Relaxed surfaces of Ti2BO (Cmcm)

Miller indices refer to the conventional cell with roughly a = 3.1 Å, b = 17.8 Å, c = 3.0 Å. A slab's termination, or an adsorbate's site, needn't be the most stable one. Unless it was free, the lattice is the bulk crystal's, which may come from another functional.

A (010) slab (8 B, 8 O and 16 Ti atoms), relaxed in r2SCAN:
32
Lattice="4.3145 0 0 -0.1475 4.3112 0 0 0 30.0521" pbc="T T F"
O 1.558 1.613 7.366
O 3.642 3.768 7.366
Ti 3.715 1.613 7.75
Ti 1.484 3.768 7.75
Ti 1.558 1.613 9.49
Ti 3.642 3.768 9.49
B 3.716 1.612 10.23
B 1.485 3.768 10.23
B 2.673 0.535 11.231
B 0.442 2.691 11.231
Ti 0.516 0.535 11.974
Ti 2.599 2.691 11.974
Ti 2.673 0.535 13.751
Ti 0.442 2.691 13.751
O 0.516 0.535 14.101
O 2.599 2.691 14.101
O 2.673 0.535 15.951
O 0.442 2.69 15.951
Ti 0.516 0.535 16.301
Ti 2.599 2.69 16.301
Ti 2.673 0.535 18.078
Ti 0.442 2.69 18.078
B 0.516 0.534 18.822
B 2.6 2.69 18.822
B 1.557 1.613 19.822
B 3.64 3.769 19.822
Ti 3.714 1.613 20.562
Ti 1.483 3.768 20.562
Ti 1.557 1.613 22.302
Ti 3.641 3.768 22.302
O 3.714 1.613 22.686
O 1.483 3.768 22.686

A (111) slab (12 B, 12 O and 24 Ti atoms), relaxed in r2SCAN:
48
Lattice="4.3138 0 0 1.1138 8.6674 0 0 0 26.3422" pbc="T T F"
B 0.442 0.285 7.368
Ti 2.63 0.938 7.433
O 2.577 2.961 7.721
Ti 0.419 2.717 7.852
O 4.724 4.922 7.931
Ti 2.583 5.109 8.14
Ti 4.786 6.991 8.156
B 2.609 7.751 8.172
B 3.645 8.567 9.457
Ti 0.38 0.626 9.58
Ti 2.529 2.381 9.835
O 0.369 2.746 9.915
O 2.52 4.567 10.136
Ti 4.683 4.948 10.126
Ti 2.53 6.716 10.304
B 4.687 7.438 10.402
B 1.414 8.288 11.625
Ti 2.461 0.361 11.715
Ti 0.299 2.123 11.962
O 2.455 2.468 12.012
O 4.608 4.323 12.231
Ti 2.452 4.671 12.269
Ti 4.609 6.436 12.477
B 2.455 7.163 12.567
B 3.496 8.023 13.775
Ti 0.229 0.082 13.865
Ti 2.386 1.847 14.073
O 4.543 2.195 14.112
O 2.382 4.05 14.33
Ti 4.539 4.395 14.381
Ti 2.376 6.157 14.627
B 4.537 6.898 14.718
B 1.264 7.747 15.94
Ti 3.422 8.469 16.038
Ti 4.468 1.57 16.217
O 2.317 1.951 16.206
O 4.469 3.772 16.427
Ti 2.309 4.137 16.507
Ti 4.457 5.892 16.763
B 2.306 6.618 16.885
Ti 2.255 1.409 18.202
B 3.342 7.434 18.17
Ti 1.165 8.194 18.186
O 4.427 1.596 18.411
Ti 4.418 3.801 18.49
O 2.261 3.557 18.622
Ti 2.208 5.58 18.909
B 4.396 6.233 18.974

A (171) slab (16 B, 16 O and 32 Ti atoms), relaxed in r2SCAN:
64
Lattice="4.3138 0 0 0.8187 11.4398 0 0 0 29.689" pbc="T T F"
O 2.553 4.248 7.576
Ti 0.413 4.143 7.819
Ti 2.628 2.635 8.78
O 4.673 5.741 9.065
B 3.73 0.59 9.163
B 0.461 2.032 9.178
Ti 2.519 5.427 9.317
Ti 1.595 0.08 9.568
Ti 0.374 4.062 10.402
O 2.456 7.088 10.61
B 1.495 2.044 10.726
Ti 4.615 6.904 10.813
Ti 4.526 10.26 10.808
B 2.533 3.537 10.867
O 2.368 10.067 10.995
Ti 3.659 1.532 11.21
Ti 2.459 5.526 12.019
O 4.537 8.567 12.191
Ti 2.382 8.326 12.346
Ti 1.494 0.232 12.382
B 3.575 3.511 12.357
B 4.612 4.979 12.503
O 4.466 11.412 12.646
Ti 1.424 2.955 12.842
Ti 4.541 6.982 13.615
O 2.301 10.006 13.828
Ti 3.577 1.645 14.027
B 1.342 4.953 13.968
Ti 4.46 9.728 14.033
B 2.383 6.406 14.116
O 1.421 1.382 14.25
Ti 3.502 4.392 14.468
Ti 2.305 8.404 15.22
O 4.386 11.414 15.438
B 3.424 6.391 15.572
Ti 1.347 3.069 15.655
B 4.465 7.844 15.72
Ti 2.229 11.151 15.661
O 3.506 2.791 15.86
Ti 1.266 5.815 16.073
Ti 4.383 9.842 16.847
O 1.341 1.384 17.042
B 1.194 7.818 17.185
Ti 3.493 1.125 17.306
Ti 3.425 4.47 17.342
B 2.232 9.285 17.331
O 1.269 4.229 17.497
Ti 3.348 7.27 17.669
Ti 2.148 11.265 18.479
O 3.438 2.729 18.694
B 3.274 9.259 18.821
Ti 1.281 2.537 18.88
Ti 1.191 5.892 18.875
B 4.312 10.752 18.962
O 3.351 5.708 19.079
Ti 1.119 8.734 19.286
Ti 3.393 1.277 20.12
Ti 3.287 7.369 20.371
B 1.258 0.766 20.525
B 1.032 10.765 20.51
O 1.134 7.055 20.623
Ti 3.178 10.161 20.909
Ti 1.08 8.654 21.869
O 3.254 8.548 22.112

A (151) slab (12 B, 12 O and 24 Ti atoms, net moment 2.5 μB), relaxed in r2SCAN:
48
Lattice="4.3138 0 0 1.2613 10.1505 0 0 0 26.5057" pbc="T T F"
O 3.597 9.866 7.525
Ti 1.45 9.963 7.767
Ti 2.406 1.467 8.483
B 3.507 3.531 8.552
B 4.549 2.105 8.796
Ti 1.371 4.101 8.866
O 1.401 8.613 9.242
Ti 3.56 8.88 9.372
Ti 3.477 5.54 9.899
O 1.32 5.759 10.044
Ti 0.149 0.291 10.315
B 1.269 2.337 10.318
B 2.307 0.883 10.69
Ti 3.436 2.92 10.719
O 3.486 7.435 11.003
Ti 1.331 7.698 11.115
Ti 1.268 4.392 11.673
O 3.421 4.691 11.878
Ti 3.491 9.233 12.136
B 3.347 1.138 12.156
B 1.336 9.864 12.532
Ti 1.194 1.772 12.554
O 1.257 6.282 12.81
Ti 3.413 6.575 12.989
Ti 3.357 3.261 13.516
O 1.199 3.553 13.696
Ti 1.263 8.064 13.952
B 2.381 10.122 13.974
B 3.423 8.698 14.35
Ti 3.279 0.602 14.37
O 3.348 5.145 14.628
Ti 1.188 5.444 14.833
Ti 1.125 2.138 15.391
O 3.284 2.401 15.502
Ti 3.334 6.916 15.787
B 4.463 8.953 15.816
B 1.187 7.498 16.188
Ti 2.307 9.545 16.191
O 1.136 4.077 16.461
Ti 3.293 4.296 16.607
Ti 3.21 0.956 17.134
O 1.055 1.223 17.264
Ti 1.086 5.735 17.64
B 2.221 7.731 17.71
B 3.263 6.304 17.954
Ti 4.364 8.369 18.022
Ti 2.267 10.023 18.739
O 4.434 10.121 18.981

A (110) slab (16 B, 16 O and 32 Ti atoms), relaxed in r2SCAN with the first 24 atoms held:
64
Lattice="5.9959 0 0 -0.0028 8.7387 0 0 0 26.5333" pbc="T T F"
O 0.749 2.221 11.224
O 3.747 2.221 11.224
Ti 0.749 4.386 11.613
Ti 3.747 4.386 11.613
B 0.748 6.874 12.063
B 3.746 6.874 12.063
B 2.247 7.849 12.238
B 5.245 7.849 12.238
Ti 2.249 1.599 12.688
Ti 5.247 1.599 12.688
O 2.249 3.764 13.077
O 5.247 3.764 13.077
Ti 2.247 5.861 13.456
Ti 5.245 5.861 13.456
Ti 0.748 8.311 13.898
Ti 3.746 8.311 13.898
O 0.75 1.67 14.277
O 3.748 1.67 14.277
Ti 0.75 3.835 14.666
Ti 3.748 3.835 14.666
B 0.749 6.324 15.116
B 3.747 6.324 15.116
B 2.248 7.298 15.291
B 5.246 7.298 15.291
Ti 2.249 6.924 7.316
Ti 5.247 6.924 7.316
Ti 0.753 0.772 7.801
Ti 3.751 0.772 7.801
O 0.75 2.711 8.349
O 3.748 2.711 8.349
Ti 0.746 4.852 8.597
Ti 3.744 4.852 8.597
B 0.749 7.455 8.93
B 3.747 7.455 8.93
B 2.248 8.41 9.119
B 5.246 8.41 9.119
Ti 2.249 2.157 9.645
Ti 5.247 2.157 9.645
O 2.247 4.3 10.136
O 5.245 4.3 10.136
Ti 2.248 6.424 10.38
Ti 5.246 6.424 10.38
Ti 0.751 0.12 10.817
Ti 3.749 0.12 10.817
Ti 2.236 1.039 15.704
Ti 5.234 1.039 15.704
O 2.265 3.235 16.096
O 5.263 3.235 16.096
Ti 2.248 5.3 16.55
Ti 5.246 5.3 16.55
Ti 0.755 7.759 17.016
Ti 3.753 7.759 17.016
O 0.719 1.134 17.129
O 3.717 1.134 17.129
Ti 0.812 3.226 17.7
Ti 3.81 3.226 17.7
B 0.742 5.852 18.143
B 3.74 5.852 18.143
B 2.239 6.668 18.288
B 5.237 6.668 18.288
Ti 2.39 0.705 18.713
Ti 5.388 0.705 18.713
O 2.259 2.666 18.814
O 5.257 2.666 18.814

A (021) slab (16 B, 16 O and 32 Ti atoms), relaxed in r2SCAN:
64
Lattice="6.2046 0 0 -1.5503 9.1082 0 0 0 25.4269" pbc="T T F"
Ti 1.55 5.357 7.324
Ti 4.652 5.357 7.324
O -0.002 1.023 7.709
O 3.1 1.023 7.709
B -0.001 6.823 7.954
B 3.101 6.823 7.954
Ti -0.002 2.976 8.191
Ti 3.1 2.976 8.191
Ti 1.548 0.229 8.615
Ti 4.65 0.229 8.615
B -0.001 5.442 9.001
B 3.101 5.442 9.001
Ti 1.55 7.103 9.54
Ti 4.652 7.103 9.54
O 1.55 2.195 9.599
O 4.652 2.195 9.599
Ti 1.55 4.242 10.171
Ti 4.652 4.242 10.171
O 1.55 9.07 10.261
O 4.652 9.07 10.261
B -0.001 5.884 10.747
B 3.101 5.884 10.747
Ti -0.002 2.057 11.016
Ti 3.1 2.057 11.016
Ti -0.001 8.259 11.562
Ti 3.102 8.259 11.562
B -0.002 4.44 11.837
B 3.101 4.44 11.837
O 1.549 1.232 12.334
O 4.651 1.232 12.334
Ti 1.55 6.089 12.405
Ti 4.652 6.089 12.405
Ti 1.55 3.239 13.022
Ti 4.652 3.239 13.022
O 1.55 8.096 13.093
O 4.652 8.096 13.093
B -0.001 4.888 13.59
B 3.101 4.888 13.59
Ti -0.003 1.069 13.865
Ti 3.1 1.069 13.865
Ti -0.001 7.271 14.411
Ti 3.101 7.271 14.411
B -0.002 3.444 14.68
B 3.1 3.444 14.68
O 1.549 0.258 15.166
O 4.651 0.258 15.166
Ti 1.549 5.086 15.256
Ti 4.652 5.086 15.256
O 1.549 7.133 15.828
O 4.652 7.133 15.828
Ti 1.549 2.225 15.887
Ti 4.652 2.225 15.887
B -0.002 3.886 16.426
B 3.1 3.886 16.426
Ti 1.551 9.099 16.812
Ti 4.653 9.099 16.812
Ti -0.001 6.352 17.236
Ti 3.101 6.352 17.236
B -0.002 2.505 17.473
B 3.1 2.505 17.473
O -0.001 8.305 17.718
O 3.102 8.305 17.718
Ti 1.549 3.971 18.102
Ti 4.651 3.971 18.102

A (110) slab (16 B, 16 O and 32 Ti atoms), relaxed in r2SCAN:
64
Lattice="5.9959 0 0 -0.0028 8.7387 0 0 0 26.4701" pbc="T T F"
Ti 0.749 1.39 7.389
Ti 3.747 1.39 7.389
O 0.751 3.266 7.917
O 3.749 3.266 7.917
Ti 0.739 5.268 8.289
Ti 3.736 5.268 8.289
B 0.746 8.077 8.515
B 3.744 8.077 8.515
B 2.248 0.202 8.576
B 5.246 0.202 8.576
Ti 2.252 2.708 9.261
Ti 5.25 2.708 9.261
O 2.252 4.837 9.772
O 5.25 4.837 9.772
Ti 2.245 6.983 9.864
Ti 5.243 6.983 9.864
Ti 0.75 0.671 10.38
Ti 3.747 0.671 10.38
O 0.749 2.762 10.84
O 3.747 2.762 10.84
Ti 0.749 4.96 11.219
Ti 3.747 4.96 11.219
B 0.748 7.41 11.589
B 3.746 7.41 11.589
B 2.246 8.39 11.756
B 5.244 8.39 11.756
Ti 2.249 2.135 12.246
Ti 5.247 2.135 12.246
O 2.249 4.327 12.656
O 5.247 4.327 12.656
Ti 2.247 6.43 13.03
Ti 5.245 6.43 13.03
Ti 0.75 0.105 13.44
Ti 3.748 0.105 13.44
O 0.749 2.208 13.814
O 3.747 2.208 13.814
Ti 0.748 4.4 14.224
Ti 3.746 4.4 14.224
B 0.749 6.884 14.714
B 3.747 6.884 14.714
B 2.247 7.864 14.881
B 5.245 7.864 14.881
Ti 2.248 1.576 15.251
Ti 5.246 1.576 15.251
O 2.248 3.773 15.63
O 5.246 3.773 15.63
Ti 2.248 5.864 16.09
Ti 5.246 5.864 16.09
Ti 0.75 8.291 16.606
Ti 3.748 8.291 16.606
O 0.746 1.698 16.698
O 3.744 1.698 16.698
Ti 0.745 3.827 17.21
Ti 3.743 3.827 17.21
B 0.75 6.333 17.895
B 3.748 6.333 17.895
B 2.249 7.197 17.955
B 5.247 7.197 17.955
Ti 2.259 1.267 18.181
Ti 5.257 1.267 18.181
O 2.246 3.27 18.553
O 5.244 3.27 18.553
Ti 2.248 5.145 19.081
Ti 5.246 5.145 19.081
